Relaxed structures: P-3m1 SrMg2N2(0001) on F-43m GaAs(110)

10 cells of SrMg2N2(0001) on 5 of GaAs(110), with [14-50] along [1-11]; the film is strained by +5.0% and −4.3% in the plane and +0.2% along its normal. The learned potential PET-MAD placed the film on the substrate, for up to three pairs of terminations. DFT then relaxed up to 6 Å on each side of the interface, with the rest of the substrate held and the rest of the film rigid, and the same atoms of each slab alone.

The interface (60 As, 60 Ga, 60 Mg, 60 N and 30 Sr atoms), relaxed in r2SCAN+rVV10:
270
Lattice="-7.9899 5.6497 0 -3.9949 -11.2994 0 0 0 56" pbc="T T F"
As -4.003 -10.071 6.831
As -7.998 -4.421 6.831
As -4.003 -4.421 6.831
As -7.998 1.229 6.831
As -4.003 1.229 6.831
Ga -6 -8.879 7.5
Ga -9.995 -3.229 7.5
Ga -6 -3.229 7.5
Ga -2.005 -3.229 7.5
Ga -6 2.421 7.5
Ga -3.996 -11.285 8.985
Ga -7.991 -5.635 8.985
Ga -3.996 -5.635 8.985
Ga -7.991 0.015 8.985
Ga -3.996 0.015 8.985
As -9.99 -7.053 9.085
As -5.995 -7.053 9.085
As -9.99 -1.403 9.085
As -5.995 -1.403 9.085
As -2 -1.403 9.085
As -3.996 -9.912 11.05
Ga -5.992 -8.489 11.082
As -7.991 -4.263 11.05
As -3.996 -4.263 11.05
Ga -9.988 -2.839 11.082
Ga -5.992 -2.839 11.082
Ga -1.998 -2.839 11.082
As -7.991 1.387 11.05
As -3.996 1.387 11.05
Ga -5.993 2.811 11.082
As -5.992 -7.062 13.064
Ga -7.99 -5.65 13.064
Ga -3.995 -5.65 13.064
As -9.987 -1.412 13.064
As -5.992 -1.412 13.064
As -1.998 -1.412 13.064
Ga -7.99 0 13.064
Ga -3.995 0 13.064
Ga 0 0 13.064
As -5.992 4.237 13.064
As -3.995 -9.887 15.061
Ga -5.992 -8.475 15.061
As -7.99 -4.237 15.061
As -3.995 -4.237 15.061
Ga -9.987 -2.825 15.061
Ga -5.992 -2.825 15.061
Ga -1.998 -2.825 15.061
As -7.99 1.412 15.061
As -3.995 1.412 15.061
Ga -5.992 2.825 15.061
As -5.992 -7.062 17.059
Ga -7.99 -5.65 17.059
Ga -3.995 -5.65 17.059
As -9.987 -1.412 17.059
As -5.992 -1.412 17.059
As -1.998 -1.412 17.059
Ga -7.99 0 17.059
Ga -3.995 0 17.059
Ga 0 0 17.059
As -5.992 4.237 17.059
As -3.995 -9.887 19.056
Ga -5.992 -8.475 19.056
As -7.99 -4.237 19.056
As -3.995 -4.237 19.056
Ga -9.987 -2.825 19.056
Ga -5.992 -2.825 19.056
Ga -1.998 -2.825 19.056
As -7.99 1.412 19.056
As -3.995 1.412 19.056
Ga -5.992 2.825 19.056
As -5.992 -7.062 21.054
Ga -7.99 -5.65 21.054
Ga -3.995 -5.65 21.054
As -9.987 -1.412 21.054
As -5.992 -1.412 21.054
As -1.998 -1.412 21.054
Ga -7.99 0 21.054
Ga -3.995 0 21.054
Ga 0 0 21.054
As -5.992 4.237 21.054
As -3.995 -9.887 23.051
Ga -5.992 -8.475 23.051
As -7.99 -4.237 23.051
As -3.995 -4.237 23.051
Ga -9.987 -2.825 23.051
Ga -5.992 -2.825 23.051
Ga -1.998 -2.825 23.051
As -7.99 1.412 23.051
As -3.995 1.412 23.051
Ga -5.992 2.825 23.051
As -5.988 -7.049 25.027
Ga -7.991 -5.657 25.027
As -9.984 -1.406 25.044
Ga -7.98 -0.003 25.05
Ga -3.996 -0.016 25.024
Ga -0.017 -0.021 25.017
As -5.999 4.237 25.043
Ga -3.991 -5.63 25.102
As -5.986 -1.436 25.061
As -2.006 -1.449 25.067
As -3.999 -9.818 26.968
As -7.998 -4.221 27.02
As -3.996 1.489 26.981
Ga -5.979 -8.388 27.066
Ga -5.94 -2.881 27.053
Ga -2.061 -2.899 27.064
Ga -9.984 -2.764 27.08
As -7.98 1.42 27.074
Ga -6.006 2.876 27.08
As -4.002 -4.356 27.221
Ga -4.008 -0.317 28.543
Ga -8.017 5.361 28.561
Ga -7.952 -5.963 28.677
Ga -7.995 -0.412 28.676
As -2.014 -1.524 29.102
As -6 -7.256 29.204
As -9.993 -1.594 29.197
As -5.952 -1.6 29.183
As -6.034 4.153 29.212
Ga -3.968 -5.639 29.457
N -3.954 -5.082 31.268
Mg -5.505 -3.482 31.493
Mg -1.683 -4.704 31.578
Mg -9.03 -2.466 31.627
Mg -4.743 -7.156 31.707
Mg -6.144 -0.227 31.728
Mg -6.914 3.182 31.715
Mg -3.837 -10.366 31.833
Mg -8.231 -5.898 31.807
Mg -2.562 -1.389 31.753
Mg -3.365 2.083 31.752
N -7.555 -3.969 32.265
N -8.329 -0.571 32.327
N -1.939 0.55 32.376
N -5.49 1.666 32.354
N -3.224 -8.463 32.486
N -10.36 -6.219 32.481
N -1.16 -2.895 32.466
N -4.735 -1.777 32.492
N -6.772 -7.346 32.557
Sr -8.902 -7.781 34.145
Sr -2.396 -6.675 34.149
Sr -9.713 -4.345 34.114
Sr -3.265 -3.196 34.149
Sr -6.85 -2.113 34.054
Sr -0.475 -0.99 34.114
Sr -4.068 0.165 34.089
Sr -7.678 1.287 34.081
Sr -5.312 -8.879 34.175
Sr -6.209 -5.479 34.19
N -3.891 -10.436 35.937
N -4.687 -7.026 35.905
N -8.261 -5.893 35.905
N -1.899 -4.791 35.904
N -5.487 -3.656 35.907
N -9.097 -2.504 35.905
N -2.693 -1.416 35.903
N -6.292 -0.275 35.914
N -3.492 1.986 35.942
N -7.079 3.119 35.927
Mg -3.206 -8.517 36.477
Mg -6.8 -7.394 36.481
Mg -10.393 -6.253 36.47
Mg -3.994 -5.124 36.469
Mg -7.6 -3.966 36.48
Mg -1.185 -2.873 36.468
Mg -4.806 -1.729 36.46
Mg -8.37 -0.597 36.471
Mg -2.001 0.511 36.475
Mg -5.597 1.641 36.474
Mg -3.908 -10.458 38.125
Mg -4.707 -7.068 38.125
Mg -8.303 -5.938 38.125
Mg -1.911 -4.808 38.125
Mg -5.506 -3.678 38.125
Mg -9.102 -2.548 38.125
Mg -2.71 -1.418 38.125
Mg -6.305 -0.288 38.125
Mg -3.509 1.972 38.125
Mg -7.104 3.102 38.125
N -3.216 -8.536 38.687
N -6.811 -7.406 38.687
N -10.406 -6.277 38.687
N -4.015 -5.147 38.687
N -7.61 -4.017 38.687
N -1.218 -2.887 38.687
N -4.814 -1.757 38.687
N -8.409 -0.627 38.687
N -2.017 0.503 38.687
N -5.612 1.633 38.687
Sr -5.356 -8.927 40.474
Sr -2.56 -6.667 40.474
Sr -6.155 -5.537 40.474
Sr -9.751 -4.407 40.474
Sr -3.359 -3.277 40.474
Sr -6.954 -2.147 40.474
Sr -0.562 -1.017 40.474
Sr -4.158 0.113 40.474
Sr -7.753 1.243 40.474
Sr -4.957 3.503 40.474
N -3.905 -10.447 42.26
N -4.704 -7.057 42.26
N -8.299 -5.927 42.26
N -1.907 -4.798 42.26
N -5.503 -3.668 42.26
N -9.098 -2.538 42.26
N -2.706 -1.408 42.26
N -6.302 -0.278 42.26
N -3.505 1.982 42.26
N -7.101 3.112 42.26
Mg -3.212 -8.526 42.822
Mg -6.807 -7.396 42.822
Mg -10.403 -6.266 42.822
Mg -4.011 -5.136 42.822
Mg -7.606 -4.006 42.822
Mg -1.214 -2.876 42.822
Mg -4.81 -1.746 42.822
Mg -8.405 -0.616 42.822
Mg -2.013 0.514 42.822
Mg -5.609 1.644 42.822
Mg -3.908 -10.458 44.472
Mg -4.707 -7.068 44.472
Mg -8.303 -5.938 44.472
Mg -1.911 -4.808 44.472
Mg -5.506 -3.678 44.472
Mg -9.102 -2.548 44.472
Mg -2.71 -1.418 44.472
Mg -6.305 -0.288 44.472
Mg -3.509 1.972 44.472
Mg -7.104 3.102 44.472
N -3.222 -8.54 45.025
N -6.817 -7.41 45.025
N -10.413 -6.28 45.025
N -4.021 -5.15 45.025
N -7.617 -4.02 45.025
N -1.225 -2.89 45.025
N -4.82 -1.76 45.025
N -8.415 -0.63 45.025
N -2.024 0.5 45.025
N -5.619 1.63 45.025
Sr -5.411 -8.962 46.822
Sr -2.614 -6.702 46.822
Sr -6.21 -5.572 46.822
Sr -9.805 -4.442 46.822
Sr -3.413 -3.312 46.822
Sr -7.009 -2.182 46.822
Sr -0.617 -1.052 46.822
Sr -4.212 0.077 46.822
Sr -7.808 1.207 46.822
Sr -5.011 3.467 46.822
N -3.976 -10.489 48.595
N -4.775 -7.099 48.595
N -8.37 -5.969 48.595
N -1.978 -4.839 48.595
N -5.574 -3.709 48.595
N -9.169 -2.579 48.595
N -2.777 -1.449 48.595
N -6.373 -0.319 48.595
N -3.576 1.941 48.595
N -7.172 3.071 48.595
Mg -3.312 -8.59 49.181
Mg -6.908 -7.46 49.181
Mg -10.503 -6.33 49.181
Mg -4.111 -5.2 49.181
Mg -7.707 -4.07 49.181
Mg -1.315 -2.94 49.181
Mg -4.91 -1.81 49.181
Mg -8.505 -0.68 49.181
Mg -2.114 0.45 49.181
Mg -5.709 1.58 49.181

The strained slab of P-3m1 SrMg2N2(0001) alone (60 Mg, 60 N and 30 Sr atoms), relaxed in r2SCAN+rVV10:
150
Lattice="-7.9899 5.6497 0 -3.9949 -11.2994 0 0 0 30.72" pbc="T T F"
Mg -3.801 -10.393 6.661
Mg -4.599 -7.004 6.662
Mg -8.195 -5.874 6.661
Mg -1.803 -4.744 6.661
Mg -5.399 -3.613 6.662
Mg -8.994 -2.484 6.661
Mg -2.602 -1.353 6.661
Mg -6.197 -0.225 6.662
Mg -3.402 2.036 6.662
Mg -6.997 3.166 6.661
N -3.138 -8.494 7.25
N -6.734 -7.364 7.251
N -10.329 -6.234 7.251
N -3.937 -5.104 7.251
N -7.533 -3.974 7.25
N -1.141 -2.844 7.25
N -4.736 -1.714 7.25
N -8.332 -0.584 7.251
N -1.94 0.546 7.25
N -5.536 1.676 7.251
Sr -5.302 -8.894 9.015
Sr -8.896 -7.763 9.014
Sr -2.504 -6.634 9.014
Sr -6.099 -5.504 9.014
Sr -9.695 -4.374 9.014
Sr -3.303 -3.244 9.013
Sr -6.901 -2.115 9.016
Sr -0.506 -0.984 9.014
Sr -4.103 0.145 9.015
Sr -7.696 1.276 9.013
N -3.893 -10.441 10.8
N -4.692 -7.051 10.8
N -8.288 -5.921 10.8
N -1.896 -4.791 10.8
N -5.492 -3.661 10.8
N -9.086 -2.531 10.799
N -2.695 -1.401 10.8
N -6.29 -0.271 10.8
N -3.494 1.989 10.8
N -7.089 3.119 10.8
Mg -3.203 -8.522 11.362
Mg -6.799 -7.393 11.362
Mg -10.394 -6.263 11.362
Mg -4.002 -5.133 11.362
Mg -7.597 -4.003 11.363
Mg -1.206 -2.873 11.362
Mg -4.801 -1.743 11.362
Mg -8.397 -0.612 11.362
Mg -2.005 0.517 11.362
Mg -5.6 1.647 11.362
Mg -3.914 -10.466 13.011
Mg -4.713 -7.076 13.011
Mg -8.308 -5.946 13.011
Mg -1.916 -4.816 13.011
Mg -5.512 -3.687 13.011
Mg -9.107 -2.557 13.011
Mg -2.715 -1.427 13.011
Mg -6.311 -0.297 13.011
Mg -3.514 1.963 13.011
Mg -7.11 3.093 13.011
N -3.221 -8.545 13.574
N -6.816 -7.415 13.574
N -10.412 -6.285 13.574
N -4.02 -5.155 13.574
N -7.615 -4.025 13.574
N -1.224 -2.895 13.574
N -4.819 -1.765 13.574
N -8.415 -0.635 13.574
N -2.023 0.495 13.574
N -5.618 1.625 13.574
Sr -5.362 -8.935 15.361
Sr -2.566 -6.675 15.361
Sr -6.161 -5.545 15.361
Sr -9.756 -4.415 15.361
Sr -3.365 -3.285 15.361
Sr -6.96 -2.155 15.361
Sr -0.568 -1.025 15.361
Sr -4.163 0.104 15.361
Sr -7.759 1.234 15.361
Sr -4.963 3.494 15.361
N -3.91 -10.456 17.147
N -4.709 -7.066 17.147
N -8.305 -5.936 17.147
N -1.913 -4.806 17.147
N -5.508 -3.676 17.147
N -9.104 -2.546 17.147
N -2.712 -1.416 17.147
N -6.307 -0.286 17.147
N -3.511 1.974 17.147
N -7.106 3.103 17.147
Mg -3.217 -8.534 17.709
Mg -6.813 -7.404 17.709
Mg -10.408 -6.274 17.709
Mg -4.016 -5.144 17.709
Mg -7.612 -4.014 17.709
Mg -1.22 -2.885 17.709
Mg -4.815 -1.755 17.709
Mg -8.411 -0.625 17.709
Mg -2.019 0.505 17.709
Mg -5.614 1.635 17.709
Mg -3.914 -10.466 19.359
Mg -4.713 -7.076 19.359
Mg -8.308 -5.946 19.359
Mg -1.916 -4.816 19.359
Mg -5.512 -3.687 19.359
Mg -9.107 -2.557 19.359
Mg -2.715 -1.427 19.359
Mg -6.311 -0.297 19.359
Mg -3.514 1.963 19.359
Mg -7.11 3.093 19.359
N -3.228 -8.548 19.912
N -6.823 -7.418 19.912
N -10.418 -6.288 19.912
N -4.027 -5.158 19.912
N -7.622 -4.028 19.912
N -1.23 -2.898 19.912
N -4.825 -1.768 19.912
N -8.421 -0.638 19.912
N -2.029 0.492 19.912
N -5.625 1.621 19.912
Sr -5.416 -8.971 21.709
Sr -2.62 -6.711 21.709
Sr -6.215 -5.581 21.709
Sr -9.811 -4.451 21.709
Sr -3.419 -3.321 21.709
Sr -7.014 -2.191 21.709
Sr -0.622 -1.061 21.709
Sr -4.218 0.069 21.709
Sr -7.813 1.199 21.709
Sr -5.017 3.459 21.709
N -3.981 -10.497 23.482
N -4.78 -7.107 23.482
N -8.376 -5.977 23.482
N -1.984 -4.847 23.482
N -5.579 -3.718 23.482
N -9.175 -2.588 23.482
N -2.783 -1.458 23.482
N -6.378 -0.328 23.482
N -3.582 1.932 23.482
N -7.177 3.062 23.482
Mg -3.318 -8.598 24.068
Mg -6.913 -7.468 24.068
Mg -10.508 -6.338 24.068
Mg -4.117 -5.208 24.068
Mg -7.712 -4.079 24.068
Mg -1.32 -2.949 24.068
Mg -4.916 -1.819 24.068
Mg -8.511 -0.689 24.068
Mg -2.119 0.441 24.068
Mg -5.715 1.571 24.068
